Relaxed structures: P-62m TaN(10-10) on C2/m NbAs2(10-1)

6 cells of TaN(10-10) on 3 of NbAs2(10-1), with [0001] along [101]; the film is strained by +0.5% and −1.7% in the plane and +0.7% along its normal. The learned potential PET-MAD placed the film on the substrate, for up to three pairs of terminations. DFT then relaxed up to 6 Å on each side of the interface, with the rest of the substrate held and the rest of the film rigid, and the same atoms of each slab alone.

The interface (48 As, 54 N, 24 Nb and 54 Ta atoms), relaxed in r2SCAN+rVV10:
180
Lattice="0 8.7606 0 -10.2135 0 0 0 0 40.96" pbc="T T F"
As -10.212 8.428 6.73
As -6.808 8.428 6.73
As -3.403 8.428 6.73
As -6.809 3.318 7.211
As -3.405 3.318 7.211
As 0 3.318 7.211
Nb -8.516 1.438 7.878
Nb -5.111 1.438 7.878
Nb -1.707 1.438 7.878
Nb -8.512 7.22 8.399
Nb -5.108 7.22 8.399
Nb -1.703 7.22 8.399
As -10.211 5.174 8.757
As -6.807 5.174 8.757
As -3.403 5.174 8.757
As -6.811 0.16 9.591
As -3.407 0.16 9.591
As -0.002 0.16 9.591
As -8.513 2.635 10.254
As -5.109 2.635 10.254
As -1.704 2.635 10.254
As -8.513 6.361 10.904
As -5.109 6.361 10.904
As -1.704 6.361 10.904
Nb -6.811 4.376 11.394
Nb -3.407 4.376 11.394
Nb -0.002 4.376 11.394
Nb -6.809 1.377 11.98
Nb -3.405 1.377 11.98
Nb 0 1.377 11.98
As -8.511 8.159 12.512
As -5.107 8.159 12.512
As -1.702 8.159 12.512
As -8.511 3.121 13.156
As -5.107 3.121 13.156
As -1.702 3.121 13.156
As -6.809 5.562 13.874
As -3.405 5.562 13.874
As 0 5.562 13.874
As -6.809 0.524 14.519
As -3.405 0.524 14.519
As 0 0.524 14.519
Nb -8.511 7.306 15.05
Nb -5.107 7.306 15.05
Nb -1.702 7.306 15.05
Nb -8.519 4.333 15.65
Nb -5.105 4.329 15.619
Nb -1.694 4.336 15.629
As -6.824 2.359 16.086
As -3.378 2.363 16.096
As -0.018 2.364 16.142
As -6.811 6.079 16.788
As -3.401 6.093 16.809
As -0.006 6.093 16.835
As -1.691 8.514 17.45
As -5.145 8.559 17.441
As -8.494 8.532 17.492
As -1.638 3.464 18.25
As -5.094 3.564 18.202
As -8.512 3.603 18.312
Nb -10.178 1.483 18.631
Nb -3.407 1.523 18.565
Nb -6.824 1.579 18.573
Nb -6.827 7.298 19.233
Nb -3.442 7.377 19.214
Nb -10.191 7.364 19.288
As -5.163 5.353 19.848
As -8.402 5.332 20.108
As -1.801 5.64 20.148
As -5.215 0.457 20.219
As -1.756 0.389 20.258
As -8.308 0.478 20.465
Ta -6.449 4.721 22.158
Ta -1.394 7.532 22.243
Ta -6.489 1.708 22.298
Ta -6.489 7.655 22.277
Ta -1.326 1.715 22.435
Ta -1.351 4.661 22.416
N -10.115 3.193 22.598
N -5.015 3.207 22.567
N -5.036 6.166 22.637
N -10.129 0.255 22.687
N -10.131 6.124 22.698
N -5.018 0.285 22.771
N -7.564 3.235 23.346
N -2.48 3.205 23.435
N -7.572 6.149 23.369
N -2.483 6.12 23.446
N -7.572 0.279 23.474
N -2.478 0.269 23.454
Ta -9.079 1.753 23.806
Ta -4.023 1.765 23.821
Ta -9.082 4.666 23.785
Ta -4.038 4.666 23.788
Ta -9.127 7.587 23.825
Ta -4.017 7.586 23.819
Ta -6.542 0.293 25.242
Ta -1.442 0.291 25.238
Ta -6.563 3.225 25.192
Ta -1.441 3.209 25.25
Ta -6.559 6.129 25.198
Ta -1.442 6.119 25.233
N -9.627 0.293 25.324
N -4.514 0.294 25.342
N -9.615 3.211 25.296
N -4.541 3.22 25.306
N -9.619 6.121 25.317
N -4.535 6.124 25.311
Ta -9.061 1.752 26.79
Ta -3.954 1.752 26.797
Ta -9.058 4.668 26.785
Ta -3.961 4.672 26.788
Ta -9.059 7.589 26.796
Ta -3.954 7.589 26.798
N -7.5 0.295 27.047
N -2.393 0.294 27.048
N -7.494 3.215 27.027
N -2.398 3.216 27.05
N -7.494 6.131 27.03
N -2.393 6.13 27.043
N -10.058 0.286 28.019
N -4.951 0.286 28.019
N -10.058 3.207 28.019
N -4.951 3.207 28.019
N -10.058 6.127 28.019
N -4.951 6.127 28.019
Ta -6.515 1.757 28.294
Ta -1.408 1.757 28.294
Ta -6.515 4.678 28.294
Ta -1.408 4.678 28.294
Ta -6.515 7.598 28.294
Ta -1.408 7.598 28.294
Ta -9.064 0.293 29.792
N -7.058 0.295 29.813
Ta -3.957 0.293 29.792
N -1.951 0.295 29.813
Ta -9.064 3.213 29.792
N -7.058 3.215 29.813
Ta -3.957 3.213 29.792
N -1.951 3.215 29.813
Ta -9.064 6.133 29.792
N -7.058 6.135 29.813
Ta -3.957 6.133 29.792
N -1.951 6.135 29.813
Ta -6.493 1.755 31.311
Ta -1.386 1.755 31.311
Ta -6.493 4.675 31.311
Ta -1.386 4.675 31.311
Ta -6.493 7.596 31.311
Ta -1.386 7.596 31.311
N -10.032 0.294 31.548
N -4.925 0.294 31.548
N -10.032 3.214 31.548
N -4.925 3.214 31.548
N -10.032 6.135 31.548
N -4.925 6.135 31.548
N -7.452 0.292 32.63
N -2.345 0.292 32.63
N -7.452 3.212 32.63
N -2.345 3.212 32.63
N -7.452 6.133 32.63
N -2.345 6.133 32.63
Ta -9.095 1.755 32.861
Ta -3.988 1.755 32.861
Ta -9.095 4.675 32.861
Ta -3.988 4.675 32.861
Ta -9.095 7.595 32.861
Ta -3.988 7.595 32.861
N -9.718 0.294 34.225
N -4.611 0.294 34.225
N -9.718 3.214 34.225
N -4.611 3.214 34.225
N -9.718 6.134 34.225
N -4.611 6.134 34.225
Ta -6.489 0.29 34.372
Ta -1.383 0.29 34.372
Ta -6.489 3.21 34.372
Ta -1.383 3.21 34.372
Ta -6.489 6.131 34.372
Ta -1.383 6.131 34.372

The strained slab of P-62m TaN(10-10) alone (54 N and 54 Ta atoms), relaxed in r2SCAN+rVV10:
108
Lattice="0 8.7606 0 -10.2135 0 0 0 0 25.6" pbc="T T F"
Ta -6.236 1.788 6.821
Ta -1.129 1.788 6.821
Ta -6.236 4.708 6.821
Ta -1.129 4.708 6.821
Ta -6.236 7.629 6.821
Ta -1.129 7.629 6.821
N -9.897 0.327 6.958
N -4.79 0.327 6.958
N -9.897 3.248 6.958
N -4.79 3.248 6.958
N -9.897 6.168 6.958
N -4.79 6.168 6.958
N -7.373 0.328 7.823
N -2.267 0.328 7.823
N -7.373 3.248 7.823
N -2.267 3.248 7.823
N -7.373 6.168 7.823
N -2.267 6.168 7.823
Ta -8.899 1.788 8.195
Ta -3.792 1.788 8.195
Ta -8.899 4.708 8.195
Ta -3.792 4.708 8.195
Ta -8.899 7.628 8.195
Ta -3.792 7.628 8.195
Ta -6.373 0.328 9.649
Ta -1.266 0.328 9.649
Ta -6.373 3.248 9.649
Ta -1.266 3.248 9.649
Ta -6.373 6.168 9.649
Ta -1.266 6.168 9.649
N -9.458 0.327 9.686
N -4.351 0.327 9.686
N -9.458 3.247 9.686
N -4.351 3.247 9.686
N -9.458 6.168 9.686
N -4.351 6.168 9.686
Ta -8.906 1.787 11.187
Ta -3.799 1.787 11.187
Ta -8.906 4.707 11.187
Ta -3.799 4.707 11.187
Ta -8.906 7.627 11.187
Ta -3.799 7.627 11.187
N -7.347 0.329 11.439
N -2.241 0.329 11.439
N -7.347 3.25 11.439
N -2.241 3.25 11.439
N -7.347 6.17 11.439
N -2.241 6.17 11.439
N -9.902 0.322 12.411
N -4.795 0.322 12.411
N -9.902 3.242 12.411
N -4.795 3.242 12.411
N -9.902 6.163 12.411
N -4.795 6.163 12.411
Ta -6.358 1.793 12.686
Ta -1.252 1.793 12.686
Ta -6.358 4.713 12.686
Ta -1.252 4.713 12.686
Ta -6.358 7.634 12.686
Ta -1.252 7.634 12.686
Ta -8.908 0.329 14.184
N -6.902 0.33 14.205
Ta -3.801 0.329 14.184
N -1.795 0.33 14.205
Ta -8.908 3.249 14.184
Ta -3.801 3.249 14.184
N -6.902 3.251 14.205
N -1.795 3.251 14.205
Ta -8.908 6.169 14.184
N -6.902 6.171 14.205
Ta -3.801 6.169 14.184
N -1.795 6.171 14.205
Ta -6.336 1.791 15.704
Ta -1.23 1.791 15.704
Ta -6.336 4.711 15.704
Ta -1.23 4.711 15.704
Ta -6.336 7.631 15.704
Ta -1.23 7.631 15.704
N -9.876 0.33 15.94
N -4.769 0.33 15.94
N -9.876 3.25 15.94
N -4.769 3.25 15.94
N -9.876 6.17 15.94
N -4.769 6.17 15.94
N -7.295 0.328 17.022
N -2.189 0.328 17.022
N -7.295 3.248 17.022
N -2.189 3.248 17.022
N -7.295 6.168 17.022
N -2.189 6.168 17.022
Ta -8.938 1.791 17.253
Ta -3.832 1.791 17.253
Ta -8.938 4.711 17.253
Ta -3.832 4.711 17.253
Ta -8.938 7.631 17.253
Ta -3.832 7.631 17.253
N -9.562 0.33 18.617
N -4.455 0.33 18.617
N -9.562 3.25 18.617
N -4.455 3.25 18.617
N -9.562 6.17 18.617
N -4.455 6.17 18.617
Ta -6.333 0.326 18.765
Ta -1.226 0.326 18.765
Ta -6.333 3.246 18.765
Ta -1.226 3.246 18.765
Ta -6.333 6.167 18.765
Ta -1.226 6.167 18.765

The strained slab of P-62m TaN(10-10) alone (54 N and 54 Ta atoms), relaxed in r2SCAN+rVV10:
108
Lattice="0 8.7606 0 -10.2135 0 0 0 0 25.6" pbc="T T F"
Ta -9.952 1.479 6.909
Ta -4.846 1.479 6.909
Ta -9.952 4.399 6.909
Ta -4.846 4.399 6.909
Ta -9.952 7.32 6.909
Ta -4.846 7.32 6.909
N -8.039 1.479 6.984
N -2.932 1.479 6.984
N -8.039 4.399 6.984
N -2.932 4.399 6.984
N -8.039 7.319 6.984
N -2.932 7.319 6.984
Ta -7.491 0.018 8.355
Ta -2.384 0.018 8.355
Ta -7.491 2.939 8.355
Ta -2.384 2.939 8.355
Ta -7.491 5.859 8.355
Ta -2.384 5.859 8.355
N -5.874 1.479 8.631
N -0.767 1.479 8.631
N -5.874 4.399 8.631
N -0.767 4.399 8.631
N -5.874 7.319 8.631
N -0.767 7.319 8.631
N -8.454 1.478 9.667
N -3.347 1.478 9.667
N -8.454 4.399 9.667
N -3.347 4.399 9.667
N -8.454 7.319 9.667
N -3.347 7.319 9.667
Ta -10.004 0.019 9.906
Ta -4.898 0.019 9.906
Ta -10.004 2.939 9.906
Ta -4.898 2.939 9.906
Ta -10.004 5.859 9.906
Ta -4.898 5.859 9.906
Ta -7.462 1.477 11.421
N -5.441 1.479 11.414
Ta -2.355 1.477 11.421
N -0.335 1.479 11.414
Ta -7.462 4.397 11.421
N -5.441 4.4 11.414
Ta -2.355 4.397 11.421
N -0.335 4.4 11.414
Ta -7.462 7.317 11.421
N -5.441 7.32 11.414
Ta -2.355 7.317 11.421
N -0.335 7.32 11.414
Ta -10.016 0.022 12.915
Ta -4.909 0.022 12.915
Ta -10.016 2.942 12.915
Ta -4.909 2.942 12.915
Ta -10.016 5.862 12.915
Ta -4.909 5.862 12.915
N -8.451 1.472 13.191
N -3.345 1.472 13.191
N -8.451 4.393 13.191
N -3.345 4.393 13.191
N -8.451 7.313 13.191
N -3.345 7.313 13.191
N -5.899 1.471 14.154
N -0.792 1.471 14.154
N -5.899 4.391 14.154
N -0.792 4.391 14.154
N -5.899 7.311 14.154
N -0.792 7.311 14.154
Ta -7.458 0.014 14.436
Ta -2.351 0.014 14.436
Ta -7.458 2.934 14.436
Ta -2.351 2.934 14.436
Ta -7.458 5.855 14.436
Ta -2.351 5.855 14.436
Ta -10.017 1.471 15.922
Ta -4.91 1.471 15.922
Ta -10.017 4.391 15.922
Ta -4.91 4.391 15.922
Ta -10.017 7.311 15.922
Ta -4.91 7.311 15.922
N -7.991 1.474 15.958
N -2.884 1.474 15.958
N -7.991 4.394 15.958
N -2.884 4.394 15.958
N -7.991 7.314 15.958
N -2.884 7.314 15.958
Ta -7.397 0.014 17.457
Ta -2.29 0.014 17.457
Ta -7.397 2.934 17.457
Ta -2.29 2.934 17.457
Ta -7.397 5.855 17.457
Ta -2.29 5.855 17.457
N -5.834 1.474 17.798
N -0.727 1.474 17.798
N -5.834 4.394 17.798
N -0.727 4.394 17.798
N -5.834 7.314 17.798
N -0.727 7.314 17.798
Ta -9.778 0.018 18.738
Ta -4.671 0.018 18.738
Ta -9.778 2.938 18.738
Ta -4.671 2.938 18.738
Ta -9.778 5.859 18.738
Ta -4.671 5.859 18.738
N -8.333 1.474 18.762
N -3.226 1.474 18.762
N -8.333 4.394 18.762
N -3.226 4.394 18.762
N -8.333 7.314 18.762
N -3.226 7.314 18.762

The interface (48 As, 54 N, 24 Nb and 54 Ta atoms), relaxed in r2SCAN+rVV10:
180
Lattice="0 8.7606 0 -10.2135 0 0 0 0 40.96" pbc="T T F"
As -10.212 8.428 6.617
As -6.808 8.428 6.617
As -3.403 8.428 6.617
As -6.809 3.318 7.098
As -3.405 3.318 7.098
As 0 3.318 7.098
Nb -8.516 1.438 7.764
Nb -5.111 1.438 7.764
Nb -1.707 1.438 7.764
Nb -8.512 7.22 8.286
Nb -5.108 7.22 8.286
Nb -1.703 7.22 8.286
As -10.211 5.174 8.644
As -6.807 5.174 8.644
As -3.403 5.174 8.644
As -6.811 0.16 9.478
As -3.407 0.16 9.478
As -0.002 0.16 9.478
As -8.513 2.635 10.14
As -5.109 2.635 10.14
As -1.704 2.635 10.14
As -8.513 6.361 10.791
As -5.109 6.361 10.791
As -1.704 6.361 10.791
Nb -6.811 4.376 11.28
Nb -3.407 4.376 11.28
Nb -0.002 4.376 11.28
Nb -6.809 1.377 11.867
Nb -3.405 1.377 11.867
Nb 0 1.377 11.867
As -8.511 8.159 12.398
As -5.107 8.159 12.398
As -1.702 8.159 12.398
As -8.511 3.121 13.043
As -5.107 3.121 13.043
As -1.702 3.121 13.043
As -6.809 5.562 13.761
As -3.405 5.562 13.761
As 0 5.562 13.761
As -6.809 0.524 14.405
As -3.405 0.524 14.405
As 0 0.524 14.405
Nb -8.511 7.306 14.937
Nb -5.107 7.306 14.937
Nb -1.702 7.306 14.937
Nb -8.517 4.334 15.526
Nb -5.114 4.33 15.507
Nb -1.684 4.341 15.489
As -3.376 2.367 15.925
As -10.197 2.352 16.019
As -6.834 2.356 15.981
As -10.212 6.087 16.744
As -6.818 6.083 16.684
As -3.4 6.097 16.666
As -5.124 8.549 17.32
As -8.556 8.468 17.448
As -1.643 8.482 17.384
As -1.652 3.446 18.003
As -5.165 3.56 18.096
As -8.498 3.542 18.157
Nb -3.453 1.565 18.386
Nb -10.175 1.464 18.529
Nb -6.808 1.543 18.48
Nb -6.86 7.337 19.143
Nb -3.385 7.311 19.097
As -1.937 5.258 19.642
As -5.154 5.433 19.608
Nb -0.038 7.135 19.577
As -8.361 5.285 19.985
As -5.085 0.34 20.055
As -1.863 0.568 20.067
As -8.319 0.602 20.416
N -0.025 6.756 21.706
N -5.267 3.593 21.816
N -0.112 3.657 21.813
N -5.247 0.759 21.872
N -0.09 0.821 22.032
Ta -6.56 5.21 21.98
N -5.196 6.701 21.971
Ta -6.691 2.239 22.076
Ta -1.462 2.233 22.141
Ta -1.357 5.199 22.094
Ta -6.692 8.05 22.14
Ta -1.487 8.113 22.217
Ta -9.28 3.732 23.516
N -7.273 3.723 23.507
Ta -4.191 3.691 23.472
N -2.159 3.739 23.527
Ta -9.269 6.639 23.518
Ta -9.241 0.795 23.628
N -7.231 0.788 23.595
Ta -4.165 0.791 23.561
N -2.17 0.8 23.631
N -7.276 6.609 23.569
N -2.106 6.606 23.568
Ta -4.146 6.651 23.571
Ta -6.727 5.164 25.043
Ta -6.716 2.256 25.063
Ta -1.629 2.26 25.081
Ta -1.611 5.168 25.069
Ta -6.716 8.088 25.094
Ta -1.614 8.088 25.105
N -5.157 0.796 25.344
N -5.153 3.716 25.299
N -0.049 3.712 25.323
N -5.164 6.624 25.341
N -0.042 6.627 25.33
N -0.065 0.801 25.377
N -7.715 0.795 26.312
N -2.617 0.794 26.325
N -7.712 3.712 26.299
N -2.615 3.716 26.307
N -7.715 6.62 26.31
N -2.615 6.622 26.312
Ta -9.273 2.258 26.579
Ta -4.169 2.257 26.575
Ta -9.271 5.172 26.57
Ta -4.172 5.17 26.569
Ta -9.272 8.09 26.579
Ta -4.166 8.093 26.582
N -9.811 0.799 28.078
Ta -6.719 0.782 28.077
N -4.704 0.799 28.078
Ta -1.613 0.782 28.077
N -9.811 3.719 28.078
Ta -6.719 3.703 28.077
N -4.704 3.719 28.078
Ta -1.613 3.703 28.077
N -9.811 6.639 28.078
Ta -6.719 6.623 28.077
N -4.704 6.639 28.078
Ta -1.613 6.623 28.077
Ta -9.261 2.254 29.597
Ta -4.154 2.254 29.597
Ta -9.261 5.174 29.597
Ta -4.154 5.174 29.597
Ta -9.261 8.094 29.597
Ta -4.154 8.094 29.597
N -7.698 0.79 29.845
N -2.591 0.79 29.845
N -7.698 3.71 29.845
N -2.591 3.71 29.845
N -7.698 6.63 29.845
N -2.591 6.63 29.845
N -5.13 0.79 30.871
N -0.024 0.79 30.871
N -5.13 3.711 30.871
N -0.024 3.711 30.871
N -5.13 6.631 30.871
N -0.024 6.631 30.871
Ta -6.706 2.252 31.079
Ta -1.599 2.252 31.079
Ta -6.706 5.172 31.079
Ta -1.599 5.172 31.079
Ta -6.706 8.092 31.079
Ta -1.599 8.092 31.079
N -7.258 0.79 32.584
N -2.151 0.79 32.584
N -7.258 3.71 32.584
N -2.151 3.71 32.584
N -7.258 6.63 32.584
N -2.151 6.63 32.584
Ta -9.268 0.791 32.683
Ta -4.162 0.791 32.683
Ta -9.268 3.712 32.683
Ta -4.162 3.712 32.683
Ta -9.268 6.632 32.683
Ta -4.162 6.632 32.683
Ta -6.514 2.252 33.965
Ta -1.407 2.252 33.965
Ta -6.514 5.172 33.965
Ta -1.407 5.172 33.965
Ta -6.514 8.092 33.965
Ta -1.407 8.092 33.965
N -5.227 0.791 34.375
N -0.12 0.791 34.375
N -5.227 3.711 34.375
N -0.12 3.711 34.375
N -5.227 6.631 34.375
N -0.12 6.631 34.375

The strained slab of P-62m TaN(10-10) alone (54 N and 54 Ta atoms), relaxed in r2SCAN+rVV10:
108
Lattice="0 8.7606 0 -10.2135 0 0 0 0 25.6" pbc="T T F"
N -5.503 0.781 6.421
N -0.397 0.781 6.421
N -5.503 3.701 6.423
N -0.396 3.701 6.423
N -5.503 6.62 6.422
N -0.396 6.62 6.422
Ta -6.655 2.241 6.952
Ta -1.548 2.241 6.952
Ta -6.656 5.161 6.953
Ta -1.55 5.161 6.953
Ta -6.654 8.081 6.952
Ta -1.547 8.081 6.952
Ta -9.395 0.781 8.162
Ta -4.288 0.781 8.162
Ta -9.394 3.702 8.162
Ta -4.287 3.702 8.162
Ta -9.394 6.621 8.162
Ta -4.287 6.621 8.162
N -7.391 0.781 8.368
N -2.284 0.781 8.369
N -7.39 3.701 8.369
N -2.284 3.701 8.369
N -7.391 6.621 8.369
N -2.284 6.621 8.369
Ta -6.801 2.241 9.819
Ta -1.694 2.241 9.819
Ta -6.801 5.161 9.819
Ta -1.694 5.161 9.819
Ta -6.801 8.081 9.819
Ta -1.694 8.081 9.819
N -5.198 0.782 10.007
N -0.091 0.782 10.007
N -5.198 3.702 10.007
N -0.091 3.702 10.007
N -5.198 6.622 10.007
N -0.091 6.622 10.007
N -7.795 0.78 11.043
N -2.688 0.78 11.043
N -7.795 3.7 11.043
N -2.688 3.7 11.043
N -7.795 6.62 11.043
N -2.688 6.62 11.043
Ta -9.345 2.243 11.296
Ta -4.238 2.243 11.296
Ta -9.345 5.163 11.296
Ta -4.238 5.163 11.296
Ta -9.345 8.084 11.296
Ta -4.238 8.084 11.296
N -9.883 0.788 12.801
Ta -6.791 0.772 12.8
N -4.776 0.788 12.801
Ta -1.684 0.772 12.8
N -9.883 3.709 12.801
Ta -6.791 3.693 12.8
N -4.776 3.709 12.801
Ta -1.684 3.693 12.8
N -9.883 6.629 12.801
Ta -6.791 6.613 12.8
N -4.776 6.629 12.801
Ta -1.684 6.613 12.8
Ta -9.332 2.244 14.32
Ta -4.226 2.244 14.32
Ta -9.332 5.164 14.32
Ta -4.226 5.164 14.32
Ta -9.332 8.084 14.32
Ta -4.226 8.084 14.32
N -7.77 0.779 14.568
N -2.663 0.779 14.568
N -7.77 3.7 14.568
N -2.663 3.7 14.568
N -7.77 6.62 14.568
N -2.663 6.62 14.568
N -5.202 0.78 15.594
N -0.096 0.78 15.594
N -5.202 3.7 15.594
N -0.096 3.7 15.594
N -5.202 6.621 15.594
N -0.096 6.621 15.594
Ta -6.778 2.241 15.802
Ta -1.671 2.241 15.802
Ta -6.778 5.162 15.802
Ta -1.671 5.162 15.802
Ta -6.778 8.082 15.802
Ta -1.671 8.082 15.802
N -7.33 0.78 17.307
N -2.223 0.78 17.307
N -7.33 3.7 17.307
N -2.223 3.7 17.307
N -7.33 6.62 17.307
N -2.223 6.62 17.307
Ta -9.34 0.781 17.406
Ta -4.234 0.781 17.406
Ta -9.34 3.702 17.406
Ta -4.234 3.702 17.406
Ta -9.34 6.622 17.406
Ta -4.234 6.622 17.406
Ta -6.585 2.242 18.688
Ta -1.479 2.242 18.688
Ta -6.585 5.162 18.688
Ta -1.479 5.162 18.688
Ta -6.585 8.082 18.688
Ta -1.479 8.082 18.688
N -5.299 0.78 19.098
N -0.192 0.78 19.098
N -5.299 3.701 19.098
N -0.192 3.701 19.098
N -5.299 6.621 19.098
N -0.192 6.621 19.098
